Relaxed structures from a DFT study of a Si dangling bond (backed by two Si and one O) near the interface of HfO2 on Si(001)

They can include metastable forms and reference structures, such as a clean host or a free molecule. Learned potentials proposed many of the starting structures, and made any amorphous part.

A reaction's end (H4Hf39O90Si104), relaxed in HSE06:
237
Lattice="10.8885 0 0 0 10.8885 0 -0.3885 -0.5417 31.6355" pbc="T T T"
O 1.384 9.384 0.162
Si 2.535 8.162 0.345
O 1.221 4.224 0.416
Si 7.658 8.409 0.409
Si 0.202 10.474 0.392
Si 5.357 10.703 0.467
Si 2.41 3.087 0.61
Si 10.713 4.993 0.606
Si 5.861 4.975 0.739
Si 7.434 3.154 0.788
H 0.254 6.332 1.302
Si 1.24 1.312 1.704
Si 9.366 9.496 1.709
Si 3.882 9.44 1.844
Si 6.532 1.319 1.893
Si 6.711 6.809 1.905
Si 9.257 3.957 2.032
Si 4.013 4.113 1.95
Si 1.484 7.092 2.125
Si 8.04 -0.018 3.133
Si 2.588 0.014 3.17
Si 10.753 2.58 3.197
Si 5.286 8.143 3.22
Si 5.241 2.669 3.318
Si 2.63 5.439 3.303
Si 8.06 5.505 3.325
Si 10.667 8.216 3.257
Si 1.203 4.031 4.549
Si 6.68 9.515 4.531
Si 3.884 1.322 4.638
Si 9.365 1.297 4.582
Si 6.647 4.081 4.6
Si 3.948 6.823 4.646
Si 1.19 9.579 4.565
Si 9.419 6.824 4.67
Si 5.308 -0.035 5.921
Si 8.019 2.7 5.926
Si 10.776 5.412 5.947
Si 2.539 8.184 5.932
Si 10.719 -0.016 5.971
Si 2.544 2.708 5.964
Si 5.291 5.43 5.979
Si 8.006 8.179 5.953
Si 6.651 1.336 7.296
Si 1.182 1.357 7.314
Si 3.916 4.065 7.326
Si 9.385 4.061 7.28
Si 1.223 6.788 7.317
Si 6.657 6.81 7.305
Si 3.931 9.512 7.283
Si 9.365 9.509 7.333
Si 2.567 -0.014 8.625
Si 8.029 5.436 8.622
Si 8 -0.018 8.682
Si 5.287 2.691 8.664
Si 10.724 2.718 8.664
Si 2.571 5.43 8.695
Si 5.27 8.146 8.651
Si 10.724 8.134 8.672
Si 3.898 1.328 10.013
Si 9.372 1.36 10.018
Si 1.191 4.058 10.043
Si 6.67 4.089 9.976
Si 3.948 6.787 10.041
Si 9.367 6.761 10.03
Si 1.225 9.511 9.989
Si 6.611 9.5 10.026
Si -0.123 -0.002 11.335
Si 8.025 2.756 11.344
Si 5.234 -0.031 11.382
Si 2.55 2.68 11.392
Si 5.314 5.402 11.375
Si 10.729 5.417 11.41
Si 7.952 8.093 11.358
Si 2.571 8.158 11.363
Si 6.588 1.434 12.621
Si 9.36 9.499 12.578
Si 3.943 4.036 12.716
Si 1.249 6.778 12.722
Si 1.199 1.328 12.788
Si 9.371 4.063 12.791
Si 6.631 6.733 12.801
Si 3.887 9.49 12.786
Si 7.99 0.046 13.797
Si 10.692 8.151 13.947
Si 5.274 2.698 14.121
Si 2.65 5.415 14.082
Si 5.222 8.084 14.131
Si 2.544 -0.029 14.184
Si -0.123 2.727 14.16
Si 8 5.373 14.197
Si 6.683 9.595 15.14
Si 9.243 1.318 15.288
Si 9.471 6.771 15.399
Si 1.12 9.418 15.416
Si 3.965 1.307 15.547
Si 1.314 4.095 15.501
Si 6.595 4.025 15.591
Si 3.924 6.719 15.62
Si 8.113 8.345 16.42
Si 10.325 10.597 16.546
Si 1.984 7.613 16.635
Si 5.549 -0.014 16.734
Si 0.336 5.864 16.702
Si 7.679 2.291 16.761
Si 2.911 2.962 16.872
Si 5.14 5.201 17.088
O 9.178 9.485 17.186
O 6.633 1.11 17.298
O 6.978 7.663 17.317
O 4.027 4.018 17.541
O 10.588 0.417 18.008
H 8.375 2.829 17.954
H 2.179 8.043 18.036
O 4.996 9.902 17.95
O -0.028 5.415 18.208
O 2.341 2.314 18.258
O 5.728 5.756 18.512
Hf 5.972 7.998 19.023
Hf 9.227 10.225 19.294
Hf 0.996 1.395 19.446
O 7.718 8.974 19.403
O 1.672 10.296 19.53
O 3.905 7.89 19.569
Hf 3.675 9.998 19.699
O 10.573 2.835 19.775
O 8.577 6.142 19.848
O 8.083 0.885 19.876
O 4.328 1.06 19.937
O 5.968 3.009 20.037
Hf 10.112 4.853 19.955
Hf 3.942 3.166 20.221
O 10.106 8.745 20.302
Hf 6.826 4.95 20.443
O 2.483 4.559 20.49
O 8.504 3.772 20.642
O 5.486 9.723 20.61
O 6.515 7.117 20.724
O 10.487 0.376 20.762
Hf 6.246 0.884 20.767
O 2.09 1.977 21.052
O 4.813 5.054 21.053
Hf 3.337 6.614 21.136
Hf 8.375 7.842 21.16
Hf 9.208 2.005 21.365
O 0.34 5.276 21.534
Hf 0.852 9.577 21.465
O 1.516 7.645 21.575
O 2.942 10.071 21.62
O 7.608 9.895 21.887
O 7.313 1.925 22.173
O 4.045 2.878 22.246
Hf 1.656 3.812 22.28
O 4.418 7.669 22.319
O 9.136 6.359 22.413
O -0.227 2.82 22.547
O 6.896 4.951 22.488
O 5.238 0.467 22.636
Hf 3.188 0.863 22.734
O 10.185 8.742 22.848
Hf 5.692 9.111 22.752
O 3.039 5.435 22.935
Hf 0.157 6.768 22.993
O 1.079 -0.244 23.248
Hf 5.019 4.527 23.227
O 7.41 7.964 23.233
O 9.231 0.759 23.384
O 2.032 2.255 23.665
Hf 8.613 9.755 23.706
Hf 7.831 6.014 24.012
Hf 0.207 1.476 24.074
Hf 6.756 1.484 24.075
O 0.864 5.044 24.051
O 1.633 7.719 24.346
O 6.015 3.255 24.394
O 6.658 10.349 24.425
O 3.303 -0.267 24.477
O 5.724 5.99 24.518
O 9.926 6.648 24.828
O 4.964 8.578 24.758
Hf 2.615 5.985 24.954
O 3.664 4.229 25.092
O 8.543 4.417 25.2
Hf 1.656 9.572 25.254
O 0.25 2.851 25.532
O 5.097 1.343 25.572
O 7.969 1.495 25.747
Hf 10.51 4.794 25.747
O 8.851 9.604 25.694
O 0.725 0.396 25.778
O 7.644 7.039 25.838
Hf 4.788 10.27 25.879
Hf 5.67 7.25 26.108
Hf 4.343 2.976 26.423
O 1.405 5.645 26.542
O 3.651 6.815 26.507
Hf 9.41 7.768 26.556
O 0.336 8.716 26.715
Hf 7.767 3.276 26.812
O 3.058 9.485 26.767
O 5.904 4.159 26.902
O 6.229 9.189 27.043
Hf 8.006 -0.142 27.297
Hf 0.472 1.806 27.348
O 9.755 3.354 27.328
O 2.487 2.683 27.36
O 9.886 5.973 27.481
O 4.494 0.314 27.931
O 9.819 0.477 27.854
O 7.094 1.689 28.006
Hf 2.315 6.629 28.136
O 6.109 6.719 28.129
O 8.899 8.884 28.207
O 1.431 0.205 28.539
O 7.812 4.312 28.694
O 3.656 5.256 28.703
Hf -0.076 9.716 28.692
O 4.715 2.925 28.788
Hf 3.122 9.909 28.776
Hf 5.836 4.865 28.88
Hf 10.05 4.582 28.965
O 1.641 8.446 28.963
O 0.498 2.947 29.088
O 6.95 -0.452 29.173
Hf 2.471 3.602 29.178
O 1.16 5.328 29.166
Hf 6.39 8.474 29.182
Hf 5.637 1.141 29.273
O 4.417 8.487 29.254
O 7.516 7.388 30.521
O 10.219 10.24 30.521
O 4.48 0.005 30.688
O 2.717 2.453 30.787
O 5.42 4.824 30.81
O 9.666 4.931 30.884
H 7.326 2.287 30.959
O 6.116 9.042 31.623
